Relaxed structures: Sn3Sc on amorphous Al2O3

The learned potential PET-MAD made the oxide and the electrode by melting and quenching. DFT then relaxed the atoms toward forces of 0.1 eV/Å.

A periodic stack of oxide and electrode (Al58O87Sc12Sn34), relaxed in r2SCAN:
191
Lattice="10.5 0 0 0 10.5 0 0 0 27.8133" pbc="T T T"
Al 2.827 6.351 0.215
O 6.183 4.068 0.26
O 8.993 4.967 0.274
O 6.447 6.553 0.435
Al 0.284 0.966 0.467
Al 5.697 2.384 0.57
O 2.805 4.645 0.566
O 3.94 1.907 0.678
Al 3.487 0.149 0.806
O 0.979 6.564 0.936
O 1.661 10.318 0.854
Al 2.628 3.056 1.017
Al 1.079 8.389 1.038
Al 7.429 5.265 1.213
Al 5.627 8.072 1.165
O 9.712 8.708 1.291
Al 10.11 5.697 1.471
O 4.033 7.12 1.521
O 4.902 9.894 1.601
O 10.103 1.635 1.945
O 6.159 1.913 2.2
O 8.692 6.528 2.251
O 6.57 8.115 2.645
O 8.003 10.232 2.597
Al 6.237 0.151 2.676
O 2.229 2.788 2.739
O 0.159 4.583 2.71
O 1.864 8.269 2.681
Al 8.42 8.442 2.695
O 7.323 4.576 2.827
Al 0.453 2.859 2.927
Al 3.22 7.056 3.131
Al 9.163 0.891 3.431
Al 6.575 3.154 3.572
O 2.614 5.481 3.701
Al 8.059 5.954 3.925
O 7.822 1.95 4.085
O 4.843 3.494 4.122
Al 1.013 8.834 4.1
Al 3.012 3.676 4.192
O 10.152 9.947 4.22
O 10.357 2.022 4.312
Al 0.77 5.423 4.312
O 5.758 10.071 4.253
O 8.39 7.822 4.387
Al 5.999 8.124 4.4
O 4.16 7.834 4.487
O 6.38 6.327 4.688
O 9.474 5.344 4.877
O 0.855 7.196 4.862
O 2.206 9.761 4.998
O 1.388 3.925 5.157
O 6.958 3.801 5.488
O 3.368 2.275 5.616
Al 7.89 2.208 5.905
Al 0.373 2.625 5.867
Al 5.05 2.997 5.905
Al 3.349 8.656 5.863
Al 2.698 0.698 5.992
Al 5.853 10.393 5.997
O 6.595 8.74 6.146
Al 10.082 10.334 6.071
O 8.584 0.611 6.235
Al 6.397 5.365 6.187
Al 8.207 7.969 6.177
O 6.121 1.608 6.32
O 0.97 1.016 6.481
O 4.126 10.149 6.504
O 9.366 3.228 6.55
Al 9.225 5.027 6.676
Al 0.736 7.362 6.695
O 9.872 8.61 6.66
O 7.894 6.274 6.756
O 4.968 4.528 6.896
O 2.339 7.892 7.008
O 0.172 5.83 7.372
Sc 4.681 4.699 8.977
Sn 7.863 4.293 9.396
Sc 0.599 5.255 9.389
Sn 2.913 7.058 9.627
Sn 2.451 2.776 9.709
Sn 8.969 10.068 9.9
Sn 9.958 2.389 9.984
Sn 5.951 7.19 10.015
Sn 5.83 2.417 10.49
Sn 8.972 6.942 10.465
Sn 1.038 8.743 10.993
Sn 3.027 0.372 11.178
Sn 6.162 9.958 11.186
Sn 3.097 4.892 11.736
Sc 6.306 5.168 12.183
Sc 3.977 7.708 12.399
Sn 9.097 4.232 12.509
Sn 9.531 0.897 12.608
Sc 1.224 2.848 12.853
Sn 8.628 8.63 12.938
Sc 0.628 6.394 12.984
Sn 6.882 2.202 13.342
Sn 3.821 1.764 13.828
Sc 1.347 9.961 13.974
Sn 4.814 9.585 14.597
Sc 3.348 4.681 14.776
Sn 5.618 6.594 14.753
Sn 8.584 6.429 14.892
Sn 2.267 7.445 15.112
Sc 9.089 1.926 15.427
Sn 0.269 4.507 15.425
Sn 1.672 1.834 15.936
Sn 5.998 3.686 16.001
Sn 7.259 10.293 16.544
Sn 10.409 10.044 16.978
Sn 2.849 9.661 17.245
Sc 5.426 8.129 17.325
Sn 8.548 7.423 17.565
Sn 3.484 3.338 17.732
Sn 3.053 6.357 17.779
Sn 7.94 2.8 18.037
Sn 5.199 0.852 18.415
Sc 0.359 3.074 18.508
Sn 6.409 5.52 18.509
Sn 0.311 6.023 18.659
Sc 7.063 1.526 20.613
O 0.416 2.73 20.608
O 6.53 7.722 20.749
O 3.526 8.833 20.72
O 8.751 0.377 21.085
Al 6.168 5.109 21.168
O 2.018 5.379 21.211
O 0.603 10.162 21.185
Al 10.284 1.236 21.287
Al 0.592 6.603 21.341
Al 4.92 8.012 21.349
O 6.139 3.272 21.43
O 9.535 7.62 21.528
O 4.683 6.084 21.639
Al 2.143 9.381 21.573
Al 1.032 3.987 21.723
Al 7.785 7.389 21.881
Al 9.514 9.376 22.013
Al 3.401 5.048 22.338
O 1.617 7.807 22.285
O 2.409 3.417 22.633
O 7.269 5.789 22.588
O 6.895 1.098 22.738
O 0.049 5.166 22.713
O 5.238 9.233 22.691
O 7.926 8.851 22.912
O 2.444 10.422 23.048
O 10.07 1.668 23.074
Al 5.785 2.613 23.074
O 4.64 4.023 23.503
O 10.284 9.623 23.633
Al 6.743 9.951 23.575
O 4.462 1.47 23.706
Al 8.37 1.764 23.691
Al 4.126 10.098 23.778
O 7.339 3.228 23.914
O 3.07 5.944 23.906
Al 2.228 7.458 23.885
Al 0.964 0.447 24.034
Al 3.19 2.655 24.002
Al 7.301 4.978 24.181
Al 10.468 5.566 24.415
O 0.673 7.167 24.734
O 3.25 8.651 24.701
O 1.705 1.878 24.814
O 8.058 0.536 24.915
Al 4.163 5.085 25.032
O 5.629 9.963 24.977
O 8.797 5.381 25.054
Al 10.32 8.714 25.143
O 6 5.265 25.383
O 3.243 3.629 25.569
O 1.087 9.917 25.685
O 0.512 4.481 25.784
Al 1.622 3.123 26.08
Al 2.61 9.203 26.24
O 8.918 2.77 26.293
O 9.157 8.302 26.297
Al 8.145 1.294 26.491
Al 9.331 4.385 26.456
O 4.028 6.064 26.638
Al 5.724 10.184 26.682
O 3.94 10.137 26.976
Al 5.627 5.501 27.109
O 6.447 1.282 27.169
O 9.267 0.344 27.506
O 2.249 8.039 27.467
O 1.305 2.384 27.702
O 6.771 9.117 27.717
Al 8.643 9.147 27.671

A periodic stack of oxide and electrode (Al58O87Sc12Sn34), relaxed in r2SCAN:
191
Lattice="10.5 0 0 0 10.5 0 0 0 27.6793" pbc="T T T"
O 4.893 2.102 0.145
O 0.013 7.076 0.068
O 4.237 4.986 0.19
O 7.057 3.885 0.284
Al 6.074 8.258 0.301
O 6.035 9.95 0.38
O 0.73 1.309 0.541
Al 0.965 3.073 0.547
Al 5.402 3.752 0.65
O 7.794 7.774 0.638
Al 2.664 4.979 1.016
Al 5.88 0.945 1.133
O 4.73 7.568 1.16
O 0.762 9.265 1.166
Al 8.208 3.162 1.323
O 9.959 3.619 1.343
O 7.614 1.444 1.538
O 2.488 3.287 1.544
Al 0.582 7.555 1.844
Al 1.036 0.295 2.002
O 1.875 6.224 1.967
O 5.162 3.757 2.441
Al 7.946 7.404 2.371
O 9.505 6.562 2.464
Al 8.333 0.304 2.707
O 4.95 1.114 2.665
Al 3.614 2.499 2.731
O 2.544 0.723 2.758
Al 9.768 4.791 2.789
O 6.5 6.434 2.784
O 10.075 0.52 2.942
O 8.096 4.108 2.859
Al 4.868 7.255 2.855
O 7.84 9.087 3.026
Al 6.47 4.698 3.301
Al 3.943 10.377 3.453
O 1.001 7.815 3.684
O 4.816 8.82 3.695
O 0.676 4.658 3.83
Al 1.865 6.159 3.834
O 3.797 6.26 3.863
O 2.913 3.18 4.218
O 8.026 0.959 4.298
Al 9.965 0.666 4.763
Al 7.709 9.12 4.904
O 6.554 4.861 5
O 10.229 2.332 5.221
Al 1.251 3.306 5.176
Al 0.385 8.642 5.215
O 9.337 9.536 5.24
O 1.057 10.332 5.221
O 3.786 10.431 5.208
O 7.265 7.532 5.307
Al 6.854 1.377 5.539
O 5.393 2.335 5.499
O 2.057 5.95 5.6
Al 4.921 9.085 5.561
Al 3.804 6.073 5.712
O 6.419 10.083 5.704
Al 3.788 2.932 5.762
Al 7.572 5.997 5.993
O 9.164 5.274 6.084
Al 2.385 0.357 6.236
O 2.38 2.098 6.34
O 7.703 2.753 6.316
O 4.329 4.505 6.345
O 4.29 7.656 6.4
Al 9.405 3.474 6.532
Al 6.137 3.841 6.482
O 0.228 7.557 6.488
Al 0.453 5.856 6.604
O 0.663 4.084 6.66
O 6.722 5.333 7.405
O 2.629 9.83 7.57
Sc 3.373 8.319 8.327
Sn 5.902 2.252 9.07
Sn 8.849 2.924 9.239
Sc 6.482 5.163 9.328
Sn 1.233 6.172 9.444
Sn 5.66 9.839 9.41
Sn 8.665 7.202 9.951
Sn 0.922 9.073 10.334
Sn 4 6.158 10.648
Sn 9.898 0.961 11.046
Sn 4.182 3.184 11.217
Sn 3.455 10.383 11.221
Sn 9.846 4.695 11.298
Sn 7.682 9.693 11.354
Sn 7.167 5.574 12.27
Sc 5.242 8.253 12.491
Sc 1.996 4.962 12.588
Sc 9.899 7.678 12.652
Sn 2.318 8.085 12.841
Sn 6.284 2.679 13.314
Sc 2.966 1.72 13.597
Sn 0.074 2.513 13.689
Sc 8.215 0.304 13.969
Sn 0.633 10.013 14.314
Sn 7.431 7.651 14.414
Sn 5.103 10.366 14.439
Sn 4.071 4.329 14.662
Sc 8.331 4.332 14.782
Sn 0.55 6.117 14.882
Sn 4.423 7.323 15.23
Sc 5.327 2.129 16.131
Sc 9.608 8.402 16.401
Sn 7.888 0.487 16.915
Sn 10.309 4.008 16.926
Sn 7.03 6.34 16.991
Sn 2.284 2.318 17.066
Sn 1.84 9.728 17.07
Sn 1.818 6.671 17.379
Sn 4.774 10.189 17.545
Sn 7.355 3.408 17.793
Sn 4.358 4.384 17.777
Sn 10.377 0.749 18.425
Sc 4.49 7.338 18.402
Sn 7.34 8.697 18.653
Sn 9.669 6.389 18.76
Sc 0.521 3.493 19.643
O 3.955 7.463 20.41
Al 7.702 3.656 20.508
O 5.58 10.171 20.688
O 9.335 3.048 20.81
O 2.062 4.727 20.809
Al 2.711 6.366 21.076
O 6.425 2.521 21.241
O 1.207 7.304 21.219
Al 4.444 9.013 21.225
O 2.808 9.865 21.285
O 1.171 2.177 21.365
Al 6.591 0.749 21.529
Al 9.02 6.428 21.494
O 7.712 5.167 21.603
Al 1.298 8.987 21.599
O 0.117 10.282 21.623
Al 9.909 1.618 21.733
O 8.321 0.604 21.769
O 3.552 2.281 21.768
Al 2.395 0.944 21.915
O 8.57 8.037 21.921
Al 2.237 3.496 21.985
Al 5.036 3.028 22.245
O 5.014 4.743 22.176
Al 9.076 9.597 22.309
Al 6.553 5.025 22.949
O 2.881 6.458 22.906
O 4.824 8.573 22.898
O 10.023 6.02 22.983
O 5.957 0.642 23.195
Al 1.139 6.859 23.265
O 1.193 8.618 23.345
O 10.056 2.215 23.472
O 1.903 0.719 23.611
O 2.013 3.63 23.723
O 7.177 3.495 23.783
Al 4.307 7.034 23.847
O 6.173 6.471 23.918
O 9.444 9.848 24.037
O 4.77 2.951 24.082
Al 5.274 9.745 24.278
Al 8.716 2.862 24.45
Al 0.729 9.982 24.404
Al 6.122 1.859 24.515
Al 1.198 2.131 24.525
Al 9.694 5.729 24.726
Al 3.443 3.856 24.808
O 0.843 6.318 25.035
O 6.918 9.163 24.969
O 4.087 8.451 25.147
O 7.787 1.466 25.212
O 3.967 5.542 25.178
Al 6.962 7.398 25.16
O 9.458 4.15 25.322
Al 8.333 10.268 25.335
O 5.023 0.677 25.428
O 0.409 0.956 25.623
O 8.633 6.98 25.595
O 2.742 2.555 25.876
O 1.17 9.085 25.915
Al 2.852 8.842 26.365
Al 3.82 1.274 26.566
O 5.914 7.146 26.57
Al 1.22 6.307 26.722
Al 4.338 6.354 26.742
O 9.228 9.658 26.791
O 2.755 7.152 27.025
Al 9.105 7.898 27.116
Al 0.532 10.364 27.07
O 2.966 10.387 27.165
O 1.45 4.667 27.406

A periodic stack of oxide and electrode (Al58O87Sc12Sn34), relaxed in r2SCAN:
191
Lattice="10.5 0 0 0 10.5 0 0 0 28.0097" pbc="T T T"
Al 3.838 1.338 0.236
O 4.727 2.869 0.211
Al 2.159 5.626 0.411
O 5.805 7.616 0.382
Al 9.362 5.448 0.5
O 5.201 0.013 0.597
Al 4.538 8.875 0.649
Al 9.947 9.75 0.665
Al 6.346 3.273 0.779
O 8.784 3.728 0.778
Al 6.92 0.097 0.971
O 0.506 5.237 1.004
O 1.311 9.652 0.981
O 9.973 0.949 1.063
O 7.265 1.799 1.07
O 8.316 6.61 1.141
O 2.443 7.234 1.148
Al 1.362 0.921 1.518
O 5.882 4.902 1.549
Al 6.668 6.501 1.534
Al 9.01 2.225 1.859
O 2.657 4.709 2.034
O 3.169 1.302 2.059
O 9.668 8.75 2.07
O 4.189 8.887 2.423
O 0.43 2.67 2.52
Al 0.955 4.383 2.549
Al 4.346 4.764 2.547
O 6.98 9.692 2.57
Al 3.043 7.545 2.761
Al 8.22 8.413 3.006
O 6.956 7.129 3.214
O 0.958 0.238 3.302
O 4.351 6.406 3.318
O 8.245 2.006 3.424
Al 0.369 9.087 3.353
Al 3.845 2.003 3.536
O 4.797 3.44 3.508
Al 5.396 9.7 3.472
O 1.681 7.94 3.8
O 5.274 0.893 3.986
O 0.18 4.91 3.978
Al 0.81 1.802 4.062
Al 5.675 6.924 4.446
O 9.364 8.683 4.397
Al 6.936 1.627 4.484
O 2.377 2.583 4.502
O 5.481 8.639 4.899
O 2.494 5.784 5.435
O 10.335 1.542 5.456
Al 1.775 7.349 5.572
O 7.494 0.309 5.657
O 6.77 2.918 5.68
Al 2.566 4.061 5.732
Al 10.406 5.149 5.66
O 6.03 5.812 5.738
O 0.096 6.875 6.07
Al 9.425 8.176 6.086
Al 5.569 4.136 6.289
Al 9.067 0.65 6.372
O 8.79 4.911 6.371
O 1.995 8.844 6.373
O 3.998 3.621 6.514
O 0.927 3.892 6.525
O 7.775 7.703 6.5
Sc 6.47 9.269 6.676
Al 7.971 3.418 6.918
O 9.875 9.67 6.905
Al 0.391 2.3 7.03
Al 7.426 6.001 7.071
O 9.086 2.169 7.418
Al 1.151 9.813 7.536
O 1.292 1.039 7.7
O 6.71 4.4 7.682
Sn 4.754 8.851 9.143
Sn 7.276 10.3 9.527
Sn 7.951 6.609 9.857
Sn 1.414 8.627 9.96
Sn 5.965 2.459 10.171
Sn 5.07 6.056 10.161
Sn 3.164 0.551 10.396
Sn 0.948 5.656 10.742
Sn 0.636 2.427 11.089
Sn 8.412 4.097 11.222
Sn 9.29 8.784 11.36
Sc 3.523 3.743 11.463
Sc 6.021 8.502 12.037
Sc 8.179 1.155 12.087
Sn 3.312 6.72 12.4
Sn 4.929 1.046 12.75
Sc 2.008 9.403 12.805
Sn 0.16 6.63 13.485
Sn 7.495 6.01 13.659
Sn 0.017 0.952 13.79
Sn 2.725 2.614 14.027
Sc 9.652 3.803 14.112
Sn 4.705 5.024 14.328
Sn 7.741 9.23 14.539
Sn 4.286 9.46 14.804
Sn 7.397 1.883 14.979
Sc 2.522 6.961 15.338
Sn 0.097 8.911 15.441
Sc 1.771 0.877 16.147
Sc 5.888 7.261 16.222
Sn 7.986 4.851 16.45
Sn 4.264 2.747 16.863
Sn 0.314 3.723 16.878
Sc 6.028 0.216 17.135
Sn 9.104 1.116 17.544
Sn 8.345 8.383 17.611
Sn 3.502 8.602 17.611
Sn 1.354 6.095 18.034
Sn 4.198 5.308 18.293
Sc 0.71 8.967 18.626
Sn 2.958 0.835 18.767
Sn 6.734 2.662 18.761
Sn 5.832 8.46 19.282
Sc 6.992 5.689 19.404
O 8.95 5.522 19.816
Sn 5.311 0.609 20.382
Al 9.97 6.898 20.462
O 0.595 8.34 20.58
Al 9.835 4.272 20.703
O 0.2 2.729 20.915
O 2.96 3.892 21.176
O 0.463 5.528 21.237
Al 4.618 4.668 21.381
O 6.637 5.836 21.447
O 8.77 0.41 21.489
O 8.71 7.708 21.541
Al 1.858 2.584 21.68
O 8.545 3.601 21.816
O 2.016 0.898 21.922
Al 9.386 1.944 21.88
Al 1.998 5.289 22.16
O 3.7 5.98 22.206
Al 1.328 8.521 22.177
Al 8.935 9.375 22.23
O 3.001 8.976 22.355
Al 7.289 4.602 22.556
Al 7.194 7.251 22.558
Al 3.486 0.32 22.672
O 5.725 3.783 22.698
O 1.505 3.689 23.142
O 1.57 6.921 23.082
Al 3.747 7.514 23.145
O 0.046 9.36 23.064
O 5.531 7.721 23.15
O 7.579 9.001 23.335
O 3.751 2.068 23.431
O 9.773 1.974 23.605
O 7.843 5.892 23.724
Al 5.396 2.512 23.982
O 4.502 10.169 24.03
Al 5.976 9.199 24.054
O 6.896 1.676 24.371
Al 0.14 3.272 24.547
Al 2.898 3.424 24.454
O 10.329 5.036 24.648
Al 8.554 1.375 24.802
O 2.601 5.225 24.825
Al 1.107 6.318 24.793
Al 0.147 9.327 24.829
O 3.422 7.784 24.92
O 10.245 7.548 24.977
Al 8.961 6.223 25.175
O 4.544 3.434 25.282
O 9.119 10.214 25.346
O 1.589 2.568 25.378
O 1.611 10.066 25.482
Al 3.852 9.519 25.687
O 5.693 8.95 25.826
O 9.227 2.643 25.871
Al 3.426 6.303 26.012
O 5.236 6.016 26.141
O 7.85 7.48 26.077
Al 2.048 1.116 26.26
O 3.764 0.712 26.457
Al 6.158 7.417 26.569
Al 8.694 8.937 26.563
Al 4.93 4.211 26.806
O 9.035 5.306 26.777
O 1.709 6.744 26.755
Al 8.421 3.674 26.979
O 6.7 3.846 27.121
O 10.338 8.727 27.259
O 3.394 8.771 27.341
O 3.446 5.046 27.409
Al 1.669 8.336 27.779
O 1.982 1.557 27.959
O 8.116 9.76 28.006
